Relaxed structures from a DFT study of one N atom on free-standing pristine hexagonal bilayer SiO2

They can include metastable forms, forms that only their symmetry keeps from distorting, and reference structures, such as a clean host or a free molecule. Many lattices were held, and may come from another functional. Learned potentials proposed many of the starting structures, and made any amorphous part.

A sheet (1 N, 56 O and 28 Si atoms, net moment 3 μB), relaxed in r2SCAN+rVV10:
85
Lattice="13.1536 4.5565 0 -10.5229 9.1131 0 0 0 18" pbc="T T F"
O 3.931 2.307 6.845
O 0.03 4.558 6.846
O -6.593 6.807 6.845
O 9.19 6.807 6.847
O 2.663 9.112 6.846
O -1.333 11.418 6.846
O -1.332 2.305 6.856
O 1.299 2.252 6.856
O -5.23 4.557 6.853
O 5.295 4.557 6.852
O 10.553 4.556 6.856
O -1.332 6.807 6.852
O 3.928 6.805 6.852
O -3.963 6.863 6.853
O 1.298 6.863 6.853
O 6.559 6.864 6.852
O -7.861 9.114 6.856
O -2.6 9.113 6.852
O -3.963 11.363 6.853
O 1.299 11.363 6.856
O 3.929 11.419 6.856
Si 2.633 1.521 7.387
Si -0.001 3.04 7.387
Si 5.261 3.038 7.387
Si -5.263 6.076 7.387
Si -0.001 6.075 7.387
Si 5.261 6.075 7.387
Si 10.519 6.076 7.387
Si -7.89 7.593 7.387
Si -2.632 7.594 7.387
Si 2.63 7.594 7.387
Si 7.892 7.594 7.387
Si -2.631 10.632 7.387
Si 2.63 10.629 7.387
Si -0.003 12.149 7.387
N -0.014 0.014 9.049
O 2.647 1.529 8.999
O 5.258 3.037 9
O -0.002 3.055 9
O -5.265 6.078 9
O -0.001 6.073 9
O 5.261 6.076 9
O 10.507 6.083 9
O -7.877 7.586 8.999
O -2.631 7.594 9
O 2.63 7.597 9
O 7.893 7.593 9
O -2.629 10.632 9
O 2.63 10.614 8.999
O -0.016 12.141 9
Si 2.633 1.521 10.612
Si -0.002 3.041 10.612
Si 5.26 3.038 10.613
Si -5.263 6.076 10.613
Si -0.001 6.075 10.613
Si 5.26 6.075 10.613
Si 10.519 6.076 10.613
Si -7.89 7.593 10.612
Si -2.632 7.594 10.613
Si 2.63 7.595 10.613
Si 7.891 7.594 10.613
Si -2.632 10.632 10.613
Si 2.63 10.629 10.612
Si -0.004 12.149 10.612
O -1.314 2.274 11.145
O 1.317 2.284 11.144
O 6.579 2.284 11.147
O 5.256 4.557 11.148
O 10.515 4.556 11.144
O -3.944 6.829 11.148
O -1.314 6.84 11.148
O 1.317 6.83 11.147
O 3.947 6.839 11.148
O 6.578 6.831 11.149
O -7.899 9.114 11.142
O -2.639 9.113 11.149
O 7.885 9.113 11.147
O 1.317 11.395 11.144
O 3.948 11.388 11.143
O 3.949 2.275 11.155
O -0.007 4.558 11.153
O -6.574 6.839 11.154
O 9.208 6.839 11.153
O 2.626 9.112 11.154
O -1.315 11.385 11.154
